Relaxed point defects in Ba3Mg2Cu2P4 (P-3m1)

Each is one defect in a periodic cell, named by the atoms that it adds and removes. Nearby atoms may have rearranged, and its site needn't be the most stable one. Unless it was free, the lattice is the bulk crystal's, which may come from another functional.

Cu in place of one Ba atom (Ba20Cu15Mg14P28, charge -1), relaxed in r2SCAN:
77
Lattice="8.5538 7.4078 0 -2.1385 11.1117 0 0 0 16.7567" pbc="T T T"
Mg 6.346 8.675 0.909
Mg 0.064 12.386 0.912
Mg 6.426 15.972 0.912
Mg 0.023 4.894 0.958
Mg 4.311 4.978 0.956
Mg 2.092 8.648 0.956
Mg 4.279 12.347 0.975
P -0.009 2.365 1.671
P 2.14 6.176 1.733
P 6.51 6.218 1.67
P -0.086 9.925 1.668
P 4.229 9.882 1.712
P 6.437 13.537 1.713
P 2.164 13.622 1.712
Cu 0.001 0.007 1.945
Ba 2.082 3.601 3.875
Ba 4.388 7.405 3.875
Ba -0.067 7.506 3.876
Ba 6.455 11.001 3.883
Ba 2.009 11.132 3.878
Ba 4.345 14.907 3.879
Cu -0.018 2.394 6.122
P -0.002 4.947 6.082
P 4.276 4.932 6.078
Cu 2.116 6.19 6.055
Cu 6.477 6.236 6.116
P 2.145 8.639 6.08
Cu -0.12 9.949 6.112
Cu 4.256 9.885 6.116
P 4.278 12.345 6.08
Cu 2.118 13.599 6.112
Cu 6.399 13.595 6.116
P 6.404 8.653 6.23
P 0.008 12.361 6.22
P 6.412 16.04 6.218
Ba 0.001 0.001 8.374
Ba 2.127 3.715 8.366
Ba 0.018 7.42 8.36
Ba 4.278 7.382 8.36
Ba 2.136 11.102 8.362
Ba 6.43 11.122 8.369
Ba 4.263 14.821 8.372
P -0.002 2.477 10.683
Cu 0.017 4.926 10.659
Cu 4.295 4.924 10.656
P 2.136 6.175 10.671
P 6.409 6.173 10.685
Cu 2.163 8.63 10.658
Cu 6.435 8.634 10.658
P 0.005 9.876 10.682
P 4.277 9.877 10.665
Cu 0.021 12.33 10.658
Cu 4.3 12.325 10.653
P 2.134 13.58 10.663
P 6.414 13.584 10.666
Cu 6.444 16.034 10.658
Ba 2.16 3.708 12.915
Ba 0.008 7.4 12.916
Ba 4.272 7.412 12.915
Ba -2.129 11.115 12.903
Ba 2.143 11.12 12.912
Ba 6.416 11.116 12.913
Ba 4.274 14.811 12.91
P 6.391 8.655 15.045
P 0.022 12.36 15.048
P 6.415 16.021 15.045
P 0.013 4.918 15.087
P 4.288 4.96 15.086
P 2.116 8.64 15.085
P 4.276 12.346 15.082
Mg -0.005 2.435 15.821
Mg 6.445 6.188 15.82
Mg -0.03 9.893 15.818
Mg 4.236 9.886 15.835
Mg 6.425 13.543 15.837
Mg 2.16 13.611 15.834
Mg 2.137 6.174 15.857

Cu in place of one Mg atom (Ba21Cu15Mg13P28, charge -1), loosely relaxed in r2SCAN:
77
Lattice="8.5538 7.4078 0 -2.1385 11.1117 0 0 0 16.7567" pbc="T T T"
Mg 0.004 4.907 0.934
Mg 4.265 4.907 0.929
Mg 6.453 8.647 0.931
Mg 2.119 8.671 0.93
Mg 4.247 12.361 0.931
Mg 6.447 16.07 0.929
Cu 0.007 12.338 1.284
P 0.067 2.434 1.693
P 2.131 6.186 1.691
P 6.412 6.161 1.689
P 4.29 9.878 1.695
P 0.001 9.961 1.691
P 2.065 13.543 1.692
P 6.411 13.582 1.692
Ba 2.132 3.678 3.792
Ba -0.007 7.434 3.803
Ba 4.268 7.398 3.82
Ba -2.113 11.123 3.791
Ba 2.103 11.13 3.794
Ba 6.434 11.106 3.806
Ba 4.246 14.802 3.81
Cu -0.018 2.482 6.101
P 0.001 4.946 6.093
P 4.277 4.937 6.098
Cu 2.109 6.188 6.093
Cu 6.407 6.193 6.092
P 2.138 8.644 6.098
P 6.419 8.642 6.095
Cu -0.026 9.896 6.101
Cu 4.248 9.899 6.09
P 0.002 12.348 6.126
P 4.283 12.342 6.093
Cu 2.111 13.597 6.101
Cu 6.4 13.601 6.088
P 6.413 16.051 6.092
Ba 2.142 3.709 8.375
Ba -0.005 7.412 8.368
Ba 4.28 7.399 8.364
Ba 2.136 11.118 8.372
Ba 6.415 11.117 8.361
Ba 4.276 14.818 8.366
Ba 6.414 18.514 8.375
P -0.011 2.477 10.632
Cu 0.003 4.933 10.648
Cu 4.302 4.925 10.646
P 2.133 6.185 10.64
P 6.405 6.17 10.637
Cu 2.164 8.626 10.644
Cu 6.433 8.636 10.644
P 0 9.871 10.629
P 4.285 9.876 10.634
Cu 0.018 12.327 10.646
Cu 4.308 12.328 10.647
P 2.138 13.587 10.629
Cu 6.436 16.027 10.649
P 6.41 13.581 10.658
Ba 2.157 3.728 12.907
Ba 0.004 7.43 12.948
Ba 4.285 7.397 12.933
Ba 2.162 11.114 12.91
Ba 4.266 14.815 12.949
Ba 6.407 18.493 12.909
Ba 6.425 11.111 12.95
P 0 12.344 14.874
P 0.006 4.923 15.075
P 4.262 4.926 15.072
P 6.436 8.637 15.072
P 2.137 8.663 15.071
P 4.263 12.349 15.072
P 6.426 16.059 15.072
Mg 2.132 6.187 15.83
Mg 6.406 6.161 15.827
Mg 4.289 9.876 15.833
Mg 6.413 13.581 15.834
Mg 0.122 2.397 15.872
Mg -0.002 10.017 15.868
Mg 2.013 13.512 15.868

One interstitial Cu atom (Ba48Cu33Mg32P64, charge +1), relaxed in r2SCAN:
177
Lattice="0 0 16.7567 17.1076 0 0 8.5538 14.8156 0" pbc="T T T"
Mg 6.43 1.228 0.938
Mg 10.679 1.228 0.938
Mg 2.27 1.308 0.894
Mg 14.84 1.308 0.893
Mg 8.555 4.938 0.937
Mg 17.109 4.908 0.913
Mg 4.281 4.952 0.938
Mg 12.829 4.952 0.938
Mg 6.405 8.632 0.939
Mg 10.704 8.632 0.938
Mg 14.971 8.641 0.945
Mg 19.246 8.641 0.945
Mg 8.554 12.197 0.894
Mg 17.108 12.343 0.945
Mg 12.807 12.36 0.913
Mg 21.41 12.359 0.913
Cu 0 0 1.145
P 17.109 2.349 1.674
P 4.317 2.491 1.708
P 8.555 2.468 1.704
P 12.793 2.49 1.709
P 6.416 6.173 1.704
P 10.694 6.173 1.704
P 14.983 6.151 1.705
P 19.234 6.151 1.706
P 8.555 9.834 1.709
P 12.82 9.898 1.706
P 17.109 9.876 1.712
P 21.397 9.898 1.706
P 10.591 13.641 1.673
P 14.946 13.579 1.705
P 19.271 13.579 1.705
P 23.627 13.641 1.673
Ba 8.554 -0.001 3.848
Ba 4.278 7.406 3.848
Ba 12.832 7.406 3.847
Ba 17.108 7.404 3.847
Ba 14.969 11.111 3.847
Ba 19.248 11.111 3.847
Ba 4.28 0.007 3.862
Ba 12.828 0.007 3.862
Ba 2.147 3.701 3.862
Ba 6.425 3.709 3.852
Ba 10.683 3.709 3.852
Ba 14.96 3.702 3.861
Ba 8.554 7.396 3.853
Ba 6.421 11.105 3.863
Ba 10.688 11.104 3.862
Ba 8.554 14.814 4.126
P 6.417 1.237 6.111
P 10.695 1.237 6.111
Cu 4.286 2.474 6.12
Cu 8.554 2.469 6.113
Cu 12.82 2.476 6.12
P 4.279 4.939 6.112
P 8.556 4.94 6.126
P 12.832 4.939 6.112
P 17.109 4.945 6.115
Cu 6.415 6.174 6.114
Cu 10.693 6.174 6.113
Cu 14.967 6.175 6.112
Cu 19.248 6.175 6.112
P 6.418 8.645 6.111
P 10.694 8.644 6.111
P 14.971 8.644 6.117
P 19.249 8.643 6.117
Cu 8.555 9.868 6.12
Cu 12.833 9.875 6.112
Cu 17.108 9.877 6.112
Cu 21.384 9.875 6.112
P 12.838 12.345 6.116
P 17.11 12.348 6.117
P 21.381 12.346 6.115
Cu 14.972 13.581 6.112
Cu 19.243 13.581 6.112
P 2.159 1.247 6.157
P 14.951 1.248 6.157
Cu 17.101 2.511 6.16
P 8.557 12.327 6.156
Cu 10.729 13.562 6.16
Cu 23.483 13.567 6.161
Ba 0.001 -0.001 8.424
Ba 4.295 0 8.404
Ba 8.554 -0.001 8.386
Ba 12.813 0.001 8.405
Ba 2.148 3.717 8.403
Ba 6.417 3.704 8.388
Ba 10.691 3.704 8.389
Ba 14.959 3.718 8.405
Ba 4.278 7.406 8.386
Ba 8.554 7.406 8.388
Ba 12.831 7.407 8.386
Ba 17.108 7.41 8.387
Ba 6.409 11.097 8.403
Ba 10.701 11.096 8.404
Ba 14.973 11.108 8.387
Ba 19.243 11.109 8.387
Cu 2.145 1.236 10.657
Cu 6.422 1.234 10.655
Cu 10.686 1.235 10.656
Cu 14.963 1.237 10.657
P 4.279 2.468 10.656
P 8.552 2.465 10.652
P 12.825 2.468 10.657
P 17.106 2.471 10.66
Cu 4.281 4.94 10.655
Cu 8.554 4.937 10.651
Cu 12.826 4.941 10.655
Cu 17.108 4.943 10.656
P 6.413 6.17 10.652
P 10.691 6.17 10.652
P 14.968 6.176 10.655
P 19.244 6.176 10.655
Cu 6.415 8.636 10.655
Cu 10.695 8.635 10.655
Cu 14.971 8.641 10.655
Cu 19.245 8.642 10.655
P 8.552 9.869 10.657
P 12.835 9.871 10.656
P 17.106 9.873 10.66
P 21.378 9.871 10.656
Cu 8.555 12.338 10.658
Cu 12.839 12.341 10.657
Cu 17.108 12.342 10.656
Cu 21.379 12.342 10.656
P 10.696 13.575 10.66
P 14.973 13.574 10.656
P 19.239 13.574 10.656
P 23.516 13.575 10.66
Ba 0.001 -0.001 12.906
Ba 2.145 3.715 12.917
Ba 6.423 3.707 12.919
Ba 10.686 3.707 12.92
Ba 14.963 3.716 12.917
Ba 4.276 7.407 12.925
Ba 8.554 7.399 12.919
Ba 12.833 7.407 12.926
Ba 17.108 7.408 12.929
Ba 6.409 11.099 12.917
Ba 10.7 11.099 12.917
Ba 14.972 11.109 12.929
Ba 19.245 11.109 12.929
Ba 12.846 14.814 12.917
Ba 17.108 14.812 12.926
Ba 21.371 14.814 12.917
P 2.162 1.246 15.049
P 14.946 1.246 15.049
P 8.554 12.318 15.05
P 6.425 1.231 15.068
P 10.682 1.231 15.068
P 4.281 4.946 15.068
P 8.554 4.937 15.069
P 12.828 4.946 15.068
P 17.108 4.924 15.072
P 6.409 8.634 15.068
P 10.699 8.634 15.068
P 14.969 8.64 15.08
P 19.247 8.64 15.08
P 17.108 12.344 15.08
P 12.82 12.35 15.072
P 21.396 12.35 15.072
Mg 17.108 2.444 15.795
Mg 4.322 2.493 15.806
Mg 8.554 2.473 15.831
Mg 12.787 2.493 15.807
Mg 6.42 6.17 15.831
Mg 10.688 6.17 15.831
Mg 14.971 6.17 15.832
Mg 19.245 6.17 15.832
Mg 8.554 9.826 15.807
Mg 12.831 9.877 15.832
Mg 17.108 9.875 15.84
Mg 21.386 9.877 15.832
Mg 10.673 13.592 15.795
Mg 14.968 13.579 15.832
Mg 19.249 13.579 15.832
Mg 23.544 13.592 15.795
